Relaxed structures: P63/mmc Hf3Al3C5(0001) on P-6m2 GaSe(0001)

9 cells of Hf3Al3C5(0001) on 7 of GaSe(0001), with [1-210] along [5-4-10]; the film is strained by +0.1% and +0.1% in the plane and +0.1% along its normal. The learned potential PET-MAD placed the film on the substrate, for up to three pairs of terminations. DFT then relaxed up to 6 Å on each side of the interface, with the rest of the substrate held and the rest of the film rigid, and the same atoms of each slab alone.

The interface (27 Al, 45 C, 56 Ga, 27 Hf and 56 Se atoms), relaxed in r2SCAN+rVV10:
211
Lattice="-1.8799 9.7683 0 -7.5196 -6.5122 0 0 0 57.6" pbc="T T F"
Se -5.641 -3.253 7.105
Se -7.521 0.003 7.105
Se -3.761 0.003 7.105
Se -0.001 0.003 7.105
Se -5.641 3.259 7.105
Se -1.881 3.259 7.105
Se -3.761 6.515 7.105
Ga -7.522 -4.339 8.266
Ga -5.642 -1.083 8.266
Ga -1.882 -1.083 8.266
Ga -7.522 2.173 8.266
Ga -3.762 2.173 8.266
Ga -5.642 5.429 8.266
Ga -1.882 5.429 8.266
Ga -7.519 -4.342 10.707
Ga -5.639 -1.085 10.707
Ga -1.879 -1.086 10.707
Ga -7.519 2.171 10.707
Ga -3.759 2.171 10.707
Ga -5.639 5.427 10.707
Ga -1.879 5.427 10.707
Se -5.64 -3.256 11.868
Se -7.52 0 11.868
Se -3.76 0 11.868
Se 0 0 11.868
Se -5.64 3.256 11.868
Se -1.88 3.256 11.868
Se -3.76 6.512 11.868
Se -7.52 -2.171 15.135
Se -3.76 -2.171 15.135
Se -5.64 1.085 15.135
Se -1.88 1.085 15.135
Se -7.52 4.341 15.135
Se -3.76 4.341 15.135
Se -1.88 7.597 15.135
Ga -5.64 -3.256 16.293
Ga -7.52 0 16.293
Ga -3.76 0 16.293
Ga 0 0 16.293
Ga -5.64 3.256 16.293
Ga -1.88 3.256 16.293
Ga -3.76 6.512 16.293
Ga -5.64 -3.256 18.725
Ga -7.52 0 18.725
Ga -3.76 0 18.725
Ga 0 0 18.725
Ga -5.64 3.256 18.725
Ga -1.88 3.256 18.725
Ga -3.76 6.512 18.725
Se -7.52 -2.171 19.883
Se -3.76 -2.171 19.883
Se -5.64 1.085 19.883
Se -1.88 1.085 19.883
Se -7.52 4.341 19.883
Se -3.76 4.341 19.883
Se -1.88 7.597 19.883
Se -5.64 -3.256 23.15
Se -7.52 0 23.15
Se -3.76 0 23.15
Se 0 0 23.15
Se -5.64 3.256 23.15
Se -1.88 3.256 23.15
Se -3.76 6.512 23.15
Ga -7.52 -4.341 24.307
Ga -5.64 -1.085 24.307
Ga -1.88 -1.085 24.307
Ga -7.52 2.171 24.307
Ga -3.76 2.171 24.307
Ga -5.64 5.427 24.307
Ga -1.88 5.427 24.307
Ga -7.52 -4.341 26.738
Ga -5.64 -1.085 26.738
Ga -1.88 -1.085 26.738
Ga -7.52 2.171 26.738
Ga -3.76 2.171 26.738
Ga -5.64 5.427 26.738
Ga -1.88 5.427 26.738
Se -5.64 -3.256 27.896
Se -7.52 0 27.896
Se -3.76 0 27.896
Se 0 0 27.896
Se -5.64 3.256 27.896
Se -1.88 3.256 27.896
Se -3.76 6.512 27.896
Se -7.52 -2.171 31.163
Se -3.76 -2.171 31.163
Se -5.64 1.085 31.163
Se -1.88 1.085 31.163
Se -7.52 4.341 31.163
Se -3.76 4.341 31.163
Se -1.88 7.597 31.163
Ga -5.632 -3.275 32.295
Ga -7.582 -0.047 32.281
Ga -3.77 0.049 32.317
Ga -1.881 3.274 32.334
Ga -3.742 6.525 32.297
Ga -0.023 -0.002 32.361
Ga -5.6 3.25 32.402
Ga -7.456 0.254 34.645
Ga -6.41 2.509 34.592
Ga -8.804 3.324 34.741
Ga -3.73 6.546 34.728
Ga -5.602 -3.117 34.773
Ga -3.524 0.279 34.777
Ga -1.836 3.49 34.832
Se -7.426 -1.889 35.924
Se -3.62 -1.921 35.865
Se -1.456 1.227 35.869
Se -3.847 4.482 35.93
Se -1.911 7.652 35.921
Se -7.341 4.907 36.446
Se -5.03 1.274 36.454
Al -5.716 -3.55 38.511
Al -3.24 -1.383 38.492
Al -6.315 -0.206 38.529
Al -0.751 0.868 38.486
Al -3.853 1.892 38.543
Al -4.404 5.116 38.485
Al -1.951 7.365 38.48
Al -6.968 3.048 38.593
Al -1.288 4.097 38.551
C -7.604 -3.873 39.226
C -5.115 -1.706 39.176
C -8.212 -0.589 39.169
C -2.607 0.427 39.204
C -8.864 2.677 39.154
C -3.165 3.688 39.212
C -3.833 6.957 39.154
C -5.752 1.586 39.345
C -6.285 4.801 39.319
Hf -6.345 -5.304 40.78
Hf -3.83 -3.168 40.756
Hf -6.96 -2.06 40.77
Hf -1.342 -0.967 40.758
Hf -4.465 0.115 40.781
Hf -7.591 1.202 40.79
Hf -1.954 2.285 40.783
Hf -5.095 3.364 40.795
Hf -2.58 5.544 40.77
C -5.715 -3.501 41.992
C -3.205 -1.339 41.99
C -6.348 -0.251 42
C -0.708 0.828 41.99
C -3.828 1.914 42.007
C -6.977 3.008 42.015
C -1.329 4.096 41.993
C -4.449 5.184 42.001
C -1.964 7.349 41.984
Hf -7.593 -3.863 43.378
Hf -5.088 -1.695 43.37
Hf -8.221 -0.611 43.376
Hf -2.582 0.473 43.378
Hf -5.717 1.56 43.384
Hf -8.849 2.649 43.374
Hf -3.208 3.734 43.378
Hf -6.343 4.819 43.38
Hf -3.838 6.989 43.373
C -6.342 -5.312 44.704
C -3.836 -3.142 44.704
C -6.969 -2.056 44.704
C -1.329 -0.971 44.704
C -4.462 0.114 44.704
C -7.596 1.2 44.704
C -1.956 2.285 44.704
C -5.089 3.371 44.704
C -2.582 5.541 44.704
Hf -5.715 -3.504 45.998
Hf -3.209 -1.333 45.998
Hf -6.342 -0.248 45.998
Hf -0.702 0.837 45.998
Hf -3.835 1.923 45.998
Hf -6.968 3.008 45.998
Hf -1.329 4.094 45.998
Hf -4.462 5.179 45.998
Hf -1.955 7.35 45.998
C -7.596 -3.865 47.38
C -5.089 -1.694 47.38
C -8.222 -0.609 47.38
C -2.583 0.476 47.38
C -5.716 1.562 47.38
C -8.849 2.647 47.38
C -3.209 3.732 47.38
C -6.343 4.818 47.38
C -3.836 6.988 47.38
Al -6.342 -5.311 48.289
Al -3.836 -3.14 48.289
Al -6.969 -2.055 48.289
Al -1.329 -0.969 48.289
Al -4.462 0.116 48.289
Al -7.595 1.201 48.289
Al -1.956 2.287 48.289
Al -5.089 3.372 48.289
Al -2.583 5.543 48.289
C -6.343 -5.317 50.248
C -3.837 -3.147 50.248
C -6.97 -2.061 50.248
C -1.33 -0.976 50.248
C -4.463 0.109 50.248
C -7.596 1.195 50.248
C -1.957 2.28 50.248
C -5.09 3.365 50.248
C -2.583 5.536 50.248
Al -7.596 -3.87 50.467
Al -5.09 -1.699 50.467
Al -8.223 -0.614 50.467
Al -2.583 0.471 50.467
Al -5.716 1.557 50.467
Al -8.849 2.642 50.467
Al -3.21 3.727 50.467
Al -6.343 4.813 50.467
Al -3.837 6.984 50.467

The strained slab of P63/mmc Hf3Al3C5(0001) alone (27 Al, 45 C and 27 Hf atoms), relaxed in r2SCAN+rVV10:
99
Lattice="-1.8799 9.7683 0 -7.5196 -6.5122 0 0 0 25.6" pbc="T T F"
Al -6.243 -4.261 6.827
Al -3.737 -2.09 6.827
Al -6.87 -1.004 6.827
Al -1.231 0.081 6.827
Al -4.363 1.166 6.827
Al -7.497 2.251 6.828
Al -1.857 3.336 6.827
Al -4.99 4.423 6.827
Al -2.483 6.593 6.827
C -5.618 -2.452 7.447
C -3.11 -0.282 7.448
C -6.243 0.804 7.447
C -0.603 1.89 7.447
C -3.738 2.975 7.447
C -6.87 4.059 7.446
C -1.23 5.145 7.447
C -4.363 6.231 7.447
C -1.858 8.402 7.447
Hf -7.497 -2.815 9.065
Hf -4.991 -0.644 9.064
Hf -8.124 0.441 9.065
Hf -2.484 1.526 9.064
Hf -5.617 2.612 9.065
Hf -8.751 3.697 9.065
Hf -3.111 4.783 9.065
Hf -6.244 5.868 9.064
Hf -3.738 8.039 9.065
C -6.243 -4.258 10.266
C -3.736 -2.088 10.267
C -6.87 -1.002 10.266
C -1.23 0.083 10.267
C -4.363 1.168 10.267
C -7.496 2.254 10.266
C -1.857 3.339 10.267
C -4.99 4.425 10.266
C -2.483 6.595 10.266
Hf -5.617 -2.45 11.642
Hf -3.11 -0.279 11.642
Hf -6.243 0.806 11.642
Hf -0.604 1.891 11.642
Hf -3.737 2.977 11.642
Hf -6.87 4.062 11.642
Hf -1.23 5.147 11.642
Hf -4.363 6.233 11.642
Hf -1.857 8.404 11.642
C -7.497 -2.812 12.971
C -4.99 -0.641 12.971
C -8.123 0.445 12.971
C -2.484 1.53 12.971
C -5.617 2.615 12.971
C -8.75 3.701 12.971
C -3.11 4.786 12.971
C -6.243 5.871 12.971
C -3.737 8.042 12.971
Hf -6.243 -4.259 14.265
Hf -3.736 -2.089 14.265
Hf -6.87 -1.003 14.265
Hf -1.23 0.082 14.265
Hf -4.363 1.167 14.265
Hf -7.496 2.253 14.265
Hf -1.857 3.338 14.265
Hf -4.99 4.423 14.265
Hf -2.483 6.594 14.265
C -5.617 -2.45 15.647
C -3.111 -0.279 15.647
C -6.244 0.806 15.647
C -0.604 1.892 15.647
C -3.737 2.977 15.647
C -6.87 4.062 15.647
C -1.231 5.148 15.647
C -4.364 6.233 15.647
C -1.857 8.404 15.647
Al -7.497 -2.81 16.556
Al -4.99 -0.64 16.556
Al -8.123 0.446 16.556
Al -2.484 1.531 16.556
Al -5.617 2.617 16.556
Al -8.75 3.702 16.556
Al -3.11 4.787 16.556
Al -6.243 5.873 16.556
Al -3.737 8.043 16.556
C -7.497 -2.817 18.515
C -4.991 -0.646 18.515
C -8.124 0.439 18.515
C -2.484 1.525 18.515
C -5.618 2.61 18.515
C -8.751 3.695 18.515
C -3.111 4.781 18.515
C -6.244 5.866 18.515
C -3.738 8.037 18.515
Al -5.617 -2.455 18.734
Al -3.111 -0.284 18.734
Al -6.244 0.801 18.734
Al -0.605 1.887 18.734
Al -3.738 2.972 18.734
Al -6.871 4.057 18.734
Al -1.231 5.143 18.734
Al -4.364 6.228 18.734
Al -1.858 8.399 18.734

The interface (27 Al, 45 C, 56 Ga, 27 Hf and 56 Se atoms), relaxed in r2SCAN+rVV10:
211
Lattice="-1.8799 9.7683 0 -7.5196 -6.5122 0 0 0 57.6" pbc="T T F"
Se -7.521 -2.168 7.107
Se -3.761 -2.167 7.107
Se -5.641 1.089 7.107
Se -1.881 1.089 7.107
Se -7.521 4.345 7.107
Se -3.761 4.345 7.107
Se -1.881 7.601 7.107
Ga -5.642 -3.253 8.269
Ga -7.522 0.003 8.269
Ga -3.762 0.003 8.269
Ga -0.002 0.003 8.269
Ga -5.642 3.259 8.269
Ga -1.882 3.259 8.269
Ga -3.762 6.515 8.269
Ga -5.639 -3.256 10.71
Ga -7.519 0 10.71
Ga -3.759 0 10.71
Ga -9.399 3.256 10.71
Ga -5.639 3.256 10.71
Ga -1.879 3.256 10.71
Ga -3.759 6.512 10.71
Se -7.52 -2.171 11.871
Se -3.76 -2.171 11.871
Se -5.64 1.085 11.871
Se -1.88 1.085 11.871
Se -7.52 4.341 11.871
Se -3.76 4.341 11.871
Se -1.88 7.597 11.871
Se -5.64 -3.256 15.138
Se -7.52 0 15.138
Se -3.76 0 15.138
Se 0 0 15.138
Se -5.64 3.256 15.138
Se -1.88 3.256 15.138
Se -3.76 6.512 15.138
Ga -7.52 -4.341 16.295
Ga -5.64 -1.085 16.295
Ga -1.88 -1.085 16.295
Ga -7.52 2.171 16.295
Ga -3.76 2.171 16.295
Ga -5.64 5.427 16.295
Ga -1.88 5.427 16.295
Ga -7.52 -4.341 18.726
Ga -5.64 -1.085 18.726
Ga -1.88 -1.085 18.726
Ga -7.52 2.171 18.726
Ga -3.76 2.171 18.726
Ga -5.64 5.427 18.726
Ga -1.88 5.427 18.726
Se -5.64 -3.256 19.884
Se -7.52 0 19.884
Se -3.76 0 19.884
Se 0 0 19.884
Se -5.64 3.256 19.884
Se -1.88 3.256 19.884
Se -3.76 6.512 19.884
Se -7.52 -2.171 23.151
Se -3.76 -2.171 23.151
Se -5.64 1.085 23.151
Se -1.88 1.085 23.151
Se -7.52 4.341 23.151
Se -3.76 4.341 23.151
Se -1.88 7.597 23.151
Ga -5.64 -3.256 24.309
Ga -7.52 0 24.309
Ga -3.76 0 24.309
Ga 0 0 24.309
Ga -5.64 3.256 24.309
Ga -1.88 3.256 24.309
Ga -3.76 6.512 24.309
Ga -5.64 -3.256 26.741
Ga -7.52 0 26.741
Ga -3.76 0 26.741
Ga 0 0 26.741
Ga -5.64 3.256 26.741
Ga -1.88 3.256 26.741
Ga -3.76 6.512 26.741
Se -7.52 -2.171 27.899
Se -3.76 -2.171 27.899
Se -5.64 1.085 27.899
Se -1.88 1.085 27.899
Se -7.52 4.341 27.899
Se -3.76 4.341 27.899
Se -1.88 7.597 27.899
Se -5.64 -3.256 31.166
Se -7.52 0 31.166
Se -3.76 0 31.166
Se 0 0 31.166
Se -5.64 3.256 31.166
Se -1.88 3.256 31.166
Se -3.76 6.512 31.166
Ga -5.633 -1.072 32.293
Ga -1.933 -1.112 32.263
Ga -3.745 2.164 32.323
Ga -1.877 5.435 32.316
Ga -7.489 -4.342 32.376
Ga -7.512 2.202 32.356
Ga -5.644 5.432 32.356
Ga -1.498 -1.026 34.558
Ga -0.62 1.371 34.601
Ga -8.4 1.887 34.59
Ga -5.58 -1.079 34.728
Ga -3.725 2.189 34.788
Ga -1.875 5.401 34.829
Ga -5.655 5.451 34.874
Se -5.733 -3.149 35.919
Se -7.433 0.016 35.948
Se -3.679 -0.037 35.89
Se -1.781 3.115 35.982
Se -3.775 6.589 36.016
Se -5.437 3.279 36.068
Se -8.772 3.378 36.555
Al -6.197 -2.393 38.438
Al -3.761 -0.14 38.448
Al -4.44 3.115 38.449
Al -6.923 0.879 38.499
Al -1.272 2.048 38.521
Al -7.536 4.138 38.542
Al -4.939 6.351 38.483
Al -2.468 8.595 38.502
Al -1.876 5.261 38.563
C -2.486 -1.583 39.14
C -5.637 -0.553 39.139
C -3.152 1.673 39.144
C -4.955 -3.824 39.181
C -8.104 -2.678 39.151
C -8.8 0.565 39.174
C -6.294 2.681 39.231
C -3.743 4.884 39.194
C -7.553 -5.9 39.366
Hf -4.375 -1.969 40.73
Hf -5.02 1.289 40.737
Hf -5.635 4.543 40.745
Hf -6.892 -4.154 40.757
Hf -7.5 -0.897 40.753
Hf -1.871 0.209 40.758
Hf -8.149 2.377 40.77
Hf -2.523 3.456 40.758
Hf -3.125 6.719 40.758
C -6.252 -2.327 41.966
C -3.765 -0.165 41.965
C -6.886 0.914 41.975
C -1.26 2.018 41.984
C -4.383 3.088 41.968
C -7.513 4.181 41.984
C -1.874 5.267 41.968
C -5.009 6.352 41.967
C -2.513 8.522 41.983
Hf -5.008 -3.776 43.349
Hf -7.517 -5.949 43.364
Hf -8.143 -2.691 43.352
Hf -2.506 -1.61 43.35
Hf -5.636 -0.52 43.35
Hf -8.77 0.562 43.352
Hf -3.132 1.648 43.353
Hf -6.263 2.734 43.353
Hf -3.756 4.907 43.354
C -6.89 -4.139 44.68
C -4.384 -1.969 44.68
C -7.517 -0.883 44.68
C -1.877 0.202 44.68
C -5.011 1.287 44.68
C -8.144 2.373 44.68
C -2.504 3.458 44.68
C -5.637 4.543 44.68
C -3.131 6.714 44.68
Hf -6.264 -2.331 45.974
Hf -3.757 -0.16 45.974
Hf -6.89 0.925 45.974
Hf -1.25 2.01 45.974
Hf -4.384 3.096 45.974
Hf -7.517 4.181 45.974
Hf -1.877 5.266 45.974
Hf -5.01 6.352 45.974
Hf -2.504 8.523 45.974
C -7.517 -5.948 47.356
C -5.011 -3.778 47.356
C -8.144 -2.692 47.356
C -2.504 -1.607 47.356
C -5.637 -0.522 47.356
C -8.771 0.564 47.356
C -3.131 1.649 47.356
C -6.264 2.735 47.356
C -3.757 4.905 47.356
Al -6.891 -4.138 48.265
Al -4.384 -1.967 48.265
Al -7.517 -0.882 48.265
Al -1.877 0.203 48.265
Al -5.011 1.289 48.265
Al -8.144 2.374 48.265
Al -2.504 3.459 48.265
Al -5.637 4.545 48.265
Al -3.131 6.716 48.265
C -6.891 -4.144 50.225
C -4.385 -1.974 50.225
C -7.518 -0.888 50.225
C -1.878 0.197 50.225
C -5.011 1.282 50.225
C -8.145 2.368 50.225
C -2.505 3.453 50.225
C -5.638 4.538 50.225
C -3.131 6.709 50.225
Al -7.518 -5.953 50.444
Al -5.011 -3.783 50.444
Al -8.145 -2.697 50.444
Al -2.505 -1.612 50.444
Al -5.638 -0.526 50.444
Al -8.771 0.559 50.444
Al -3.131 1.644 50.444
Al -6.265 2.73 50.444
Al -3.758 4.9 50.444

The interface (27 Al, 45 C, 56 Ga, 27 Hf and 56 Se atoms), relaxed in r2SCAN+rVV10:
211
Lattice="-1.8799 9.7683 0 -7.5196 -6.5122 0 0 0 57.6" pbc="T T F"
Se -5.641 -3.253 6.816
Se -7.521 0.003 6.816
Se -3.761 0.003 6.816
Se -0.001 0.003 6.816
Se -5.641 3.259 6.816
Se -1.881 3.259 6.816
Se -3.761 6.515 6.816
Ga -7.522 -4.339 7.978
Ga -5.642 -1.083 7.978
Ga -1.882 -1.083 7.978
Ga -7.522 2.173 7.978
Ga -3.762 2.173 7.978
Ga -5.642 5.429 7.978
Ga -1.882 5.429 7.978
Ga -7.519 -4.342 10.418
Ga -5.639 -1.085 10.418
Ga -1.879 -1.086 10.418
Ga -7.519 2.171 10.418
Ga -3.759 2.171 10.418
Ga -5.639 5.427 10.418
Ga -1.879 5.427 10.418
Se -5.64 -3.256 11.579
Se -7.52 0 11.579
Se -3.76 0 11.579
Se 0 0 11.579
Se -5.64 3.256 11.579
Se -1.88 3.256 11.579
Se -3.76 6.512 11.579
Se -7.52 -2.171 14.846
Se -3.76 -2.171 14.846
Se -5.64 1.085 14.846
Se -1.88 1.085 14.846
Se -7.52 4.341 14.846
Se -3.76 4.341 14.846
Se -1.88 7.597 14.846
Ga -5.64 -3.256 16.004
Ga -7.52 0 16.004
Ga -3.76 0 16.004
Ga 0 0 16.004
Ga -5.64 3.256 16.004
Ga -1.88 3.256 16.004
Ga -3.76 6.512 16.004
Ga -5.64 -3.256 18.436
Ga -7.52 0 18.436
Ga -3.76 0 18.436
Ga 0 0 18.436
Ga -5.64 3.256 18.436
Ga -1.88 3.256 18.436
Ga -3.76 6.512 18.436
Se -7.52 -2.171 19.594
Se -3.76 -2.171 19.594
Se -5.64 1.085 19.594
Se -1.88 1.085 19.594
Se -7.52 4.341 19.594
Se -3.76 4.341 19.594
Se -1.88 7.597 19.594
Se -5.64 -3.256 22.861
Se -7.52 0 22.861
Se -3.76 0 22.861
Se 0 0 22.861
Se -5.64 3.256 22.861
Se -1.88 3.256 22.861
Se -3.76 6.512 22.861
Ga -7.52 -4.341 24.019
Ga -5.64 -1.085 24.019
Ga -1.88 -1.085 24.019
Ga -7.52 2.171 24.019
Ga -3.76 2.171 24.019
Ga -5.64 5.427 24.019
Ga -1.88 5.427 24.019
Ga -7.52 -4.341 26.45
Ga -5.64 -1.085 26.45
Ga -1.88 -1.085 26.45
Ga -7.52 2.171 26.45
Ga -3.76 2.171 26.45
Ga -5.64 5.427 26.45
Ga -1.88 5.427 26.45
Se -5.64 -3.256 27.607
Se -7.52 0 27.607
Se -3.76 0 27.607
Se 0 0 27.607
Se -5.64 3.256 27.607
Se -1.88 3.256 27.607
Se -3.76 6.512 27.607
Se -7.52 -2.171 30.874
Se -3.76 -2.171 30.874
Se -5.64 1.085 30.874
Se -1.88 1.085 30.874
Se -7.52 4.341 30.874
Se -3.76 4.341 30.874
Se -1.88 7.597 30.874
Ga -5.636 -3.256 32.029
Ga -7.521 0.004 32.029
Ga -3.759 0.004 32.031
Ga -9.398 3.254 32.033
Ga -5.639 3.256 32.024
Ga -1.883 3.254 32.028
Ga -3.762 6.512 32.032
Ga -5.634 3.255 34.446
Ga -5.631 -3.257 34.46
Ga -7.518 0.005 34.46
Ga -3.756 0.006 34.463
Ga -9.392 3.254 34.466
Ga -1.881 3.253 34.458
Ga -3.759 6.511 34.465
Se -7.518 -2.172 35.601
Se -3.756 -2.156 35.624
Se -5.637 1.095 35.619
Se -1.866 1.083 35.625
Se -7.503 4.335 35.617
Se -3.765 4.336 35.62
Se -1.884 7.591 35.629
Al -6.155 -3.559 38.928
Al -3.645 -1.399 38.882
Al -6.773 -0.301 38.924
Al -1.15 0.789 38.882
Al -4.275 1.867 38.91
Al -7.407 2.963 38.906
Al -1.762 4.046 38.923
Al -4.892 5.122 38.906
Al -2.383 7.303 38.869
C -6.788 -5.359 39.127
C -4.27 -3.198 39.128
C -7.4 -2.101 39.147
C -1.764 -1.018 39.108
C -4.888 0.06 39.125
C -8.021 1.157 39.123
C -2.394 2.247 39.127
C -5.523 3.323 39.122
C -3.01 5.505 39.122
Al -6.783 -5.357 41.09
Al -4.265 -3.186 41.09
Al -7.399 -2.097 41.103
Al -1.76 -1.015 41.077
Al -4.886 0.065 41.09
Al -8.027 1.16 41.087
Al -2.387 2.243 41.09
Al -5.52 3.329 41.087
Al -3.01 5.51 41.087
C -6.146 -3.547 41.989
C -3.637 -1.377 41.987
C -6.77 -0.287 41.988
C -1.137 0.796 41.987
C -4.266 1.881 41.985
C -7.401 2.969 41.985
C -1.761 4.055 41.988
C -4.891 5.138 41.985
C -2.385 7.312 41.987
Hf -5.519 -1.738 43.383
Hf -3.013 0.432 43.38
Hf -6.146 1.518 43.379
Hf -0.508 2.603 43.383
Hf -3.64 3.69 43.379
Hf -6.774 4.774 43.38
Hf -1.134 5.861 43.382
Hf -4.266 6.946 43.38
Hf -1.761 9.115 43.38
C -6.772 -5.354 44.671
C -4.266 -3.183 44.671
C -7.399 -2.098 44.671
C -1.759 -1.012 44.671
C -4.893 0.073 44.671
C -8.026 1.158 44.671
C -2.386 2.244 44.671
C -5.519 3.329 44.671
C -3.013 5.5 44.671
Hf -6.146 -3.545 46.028
Hf -3.639 -1.374 46.028
Hf -6.772 -0.289 46.028
Hf -1.133 0.797 46.028
Hf -4.266 1.882 46.028
Hf -7.399 2.967 46.028
Hf -1.759 4.053 46.028
Hf -4.893 5.138 46.028
Hf -2.386 7.309 46.028
C -5.521 -1.738 47.394
C -3.014 0.433 47.394
C -6.147 1.518 47.394
C -0.508 2.604 47.394
C -3.641 3.689 47.394
C -6.774 4.775 47.394
C -1.134 5.86 47.394
C -4.267 6.945 47.394
C -1.761 9.116 47.394
Hf -6.774 -5.354 48.589
Hf -4.267 -3.183 48.589
Hf -7.401 -2.098 48.589
Hf -1.761 -1.013 48.589
Hf -4.894 0.072 48.589
Hf -8.027 1.158 48.589
Hf -2.388 2.243 48.589
Hf -5.521 3.329 48.589
Hf -3.014 5.499 48.589
C -6.143 -3.545 50.27
C -3.637 -1.375 50.27
C -6.77 -0.289 50.27
C -1.13 0.796 50.27
C -4.263 1.881 50.27
C -7.396 2.967 50.27
C -1.757 4.052 50.27
C -4.89 5.138 50.27
C -2.383 7.308 50.27
Al -5.517 -1.735 50.796
Al -3.01 0.436 50.796
Al -6.143 1.521 50.796
Al -0.504 2.607 50.796
Al -3.637 3.692 50.796
Al -6.77 4.777 50.796
Al -1.13 5.863 50.796
Al -4.263 6.948 50.796
Al -1.757 9.119 50.796

The strained slab of P63/mmc Hf3Al3C5(0001) alone (27 Al, 45 C and 27 Hf atoms), relaxed in r2SCAN+rVV10:
99
Lattice="-1.8799 9.7683 0 -7.5196 -6.5122 0 0 0 25.6" pbc="T T F"
Al -6.15 -3.559 6.858
Al -3.644 -1.388 6.858
Al -6.777 -0.303 6.858
Al -1.137 0.783 6.858
Al -4.271 1.868 6.858
Al -7.404 2.954 6.858
Al -1.764 4.039 6.858
Al -4.897 5.124 6.858
Al -2.391 7.295 6.858
C -6.774 -5.36 7.071
C -4.268 -3.189 7.071
C -7.401 -2.104 7.071
C -1.761 -1.019 7.071
C -4.894 0.067 7.071
C -8.028 1.152 7.071
C -2.388 2.238 7.071
C -5.521 3.323 7.071
C -3.015 5.494 7.071
Al -6.772 -5.356 9.035
Al -4.266 -3.185 9.035
Al -7.399 -2.1 9.035
Al -1.759 -1.015 9.035
Al -4.892 0.071 9.035
Al -8.026 1.156 9.035
Al -2.386 2.241 9.035
Al -5.519 3.327 9.035
Al -3.013 5.498 9.035
C -6.145 -3.546 9.933
C -3.639 -1.376 9.933
C -6.772 -0.29 9.933
C -1.132 0.795 9.933
C -4.265 1.881 9.933
C -7.399 2.966 9.933
C -1.759 4.051 9.933
C -4.892 5.137 9.933
C -2.385 7.307 9.933
Hf -5.519 -1.74 11.327
Hf -3.013 0.431 11.327
Hf -6.146 1.516 11.327
Hf -0.506 2.602 11.327
Hf -3.639 3.687 11.327
Hf -6.773 4.772 11.327
Hf -1.133 5.858 11.327
Hf -4.266 6.943 11.327
Hf -1.76 9.114 11.327
C -6.772 -5.356 12.617
C -4.266 -3.186 12.617
C -7.399 -2.1 12.617
C -1.759 -1.015 12.617
C -4.892 0.071 12.617
C -8.025 1.156 12.617
C -2.386 2.241 12.617
C -5.519 3.327 12.617
C -3.012 5.497 12.617
Hf -6.146 -3.547 13.974
Hf -3.639 -1.377 13.974
Hf -6.772 -0.291 13.974
Hf -1.133 0.794 13.974
Hf -4.266 1.879 13.974
Hf -7.399 2.965 13.974
Hf -1.759 4.05 13.974
Hf -4.892 5.136 13.974
Hf -2.386 7.306 13.974
C -5.52 -1.74 15.34
C -3.014 0.431 15.34
C -6.147 1.516 15.34
C -0.507 2.601 15.34
C -3.641 3.687 15.34
C -6.774 4.772 15.34
C -1.134 5.857 15.34
C -4.267 6.943 15.34
C -1.761 9.114 15.34
Hf -6.774 -5.357 16.535
Hf -4.267 -3.186 16.535
Hf -7.4 -2.101 16.535
Hf -1.761 -1.015 16.535
Hf -4.894 0.07 16.535
Hf -8.027 1.155 16.535
Hf -2.387 2.241 16.535
Hf -5.52 3.326 16.535
Hf -3.014 5.497 16.535
C -6.143 -3.548 18.216
C -3.636 -1.377 18.216
C -6.769 -0.292 18.216
C -1.13 0.794 18.216
C -4.263 1.879 18.216
C -7.396 2.964 18.216
C -1.756 4.05 18.216
C -4.889 5.135 18.216
C -2.383 7.306 18.216
Al -5.516 -1.737 18.742
Al -3.01 0.433 18.742
Al -6.143 1.519 18.742
Al -0.503 2.604 18.742
Al -3.636 3.689 18.742
Al -6.77 4.775 18.742
Al -1.13 5.86 18.742
Al -4.263 6.946 18.742
Al -1.757 9.116 18.742
